Relaxed structures from a DFT study of the aqueous cleavage of the Si-Sn bond of SiH2(OH)-SnH3 (a cluster model of SiGeSn) by OH⁻; 3 further explicit waters

They can include metastable forms and fragments. Learned potentials proposed many of the starting structures.

The reactants' complex (13 H, 5 O, 1 Si and 1 Sn atoms, charge -1, singlet), relaxed in B3LYP-D4 in a continuum of water:
20
pbc="F F F"
O -0.91 -0.724 0.488
Si 0.333 -1.092 1.444
Sn 2.382 0.45 1.032
O -3.427 -1.086 1.218
O -0.592 -0.978 -2.11
O 0.613 1.46 -2.421
O -1.114 1.905 -0.143
H -1.072 0.951 0.133
H 0.007 -0.975 2.9
H 0.831 -2.491 1.252
H 2.9 0.486 -0.618
H 2.12 2.104 1.452
H 3.786 -0.024 1.925
H -3.827 -0.205 1.184
H -0.712 -0.936 -1.11
H -2.47 -0.942 0.952
H 1.484 1.382 -2
H 0.24 0.543 -2.38
H -0.53 1.931 -0.927
H -0.043 -1.76 -2.271

The products' complex (13 H, 5 O, 1 Si and 1 Sn atoms, charge -1, singlet), relaxed in B3LYP-D4 in a continuum of water:
20
pbc="F F F"
O -0.347 -2.056 0.434
Si 1.251 -1.881 -0.012
Sn -1.218 1.659 1.726
O -2.093 -1.174 -1.521
O -0.257 0.761 -2.046
O 1.598 -0.485 -0.711
O 2.699 1.457 0.678
H 0.484 0.297 -1.527
H 1.981 -2.092 1.274
H 1.584 -3.034 -0.911
H -2.388 0.511 1.241
H 0.145 0.867 2.388
H -0.737 2.6 0.378
H -1.49 -0.434 -1.796
H -0.492 1.53 -1.504
H 2.271 0.705 0.16
H -2.142 -1.76 -2.292
H -1.898 2.697 2.91
H -1.015 -1.817 -0.254
H 2.063 1.649 1.383

An intermediate (13 H, 5 O, 1 Si and 1 Sn atoms, charge -1, singlet), relaxed in B3LYP-D4 in a continuum of water:
20
pbc="F F F"
O 0.466 -0.753 2.333
Si 1.202 -1.742 1.257
Sn 1.435 2.99 -0.824
O -2.638 -0.488 -0.666
O -0.361 -0.451 -2.173
O 1.508 -0.994 -0.187
O -1.463 0.835 1.438
H -0.127 0.5 -2.233
H 0.365 -2.906 0.885
H 2.454 -2.184 1.912
H 0.079 2.705 0.345
H 2.25 1.455 -0.282
H 0.528 2.09 -2.112
H -1.844 -0.517 -1.261
H 0.285 -0.784 -1.511
H -0.297 -0.183 2.018
H 1.837 -0.058 -0.188
H -2.821 -1.414 -0.446
H -1.925 0.365 0.699
H -0.933 1.534 0.995

An intermediate (13 H, 5 O, 1 Si and 1 Sn atoms, charge -1, singlet), relaxed in B3LYP-D4 in a continuum of water:
20
pbc="F F F"
O -1.292 -1.787 0.66
Si -1.396 -0.501 -0.646
Sn 1.097 -0.959 -1.338
O 0.25 2.781 -0.713
O -1.488 0.927 -1.775
O 0.53 -0.928 2.41
O 0.936 1.739 1.832
H -1.074 -2.671 0.326
H -2.416 -1.279 -1.416
H -1.785 0.438 0.443
H 1.59 -2.624 -1.212
H 2.316 -0.131 -0.426
H 1.494 -0.544 -2.981
H 0.469 2.383 0.157
H -1.281 0.714 -2.698
H -0.377 2.141 -1.132
H -0.142 -1.305 1.771
H 1.357 -1.387 2.2
H 0.774 0.78 2.025
H 0.437 2.213 2.514
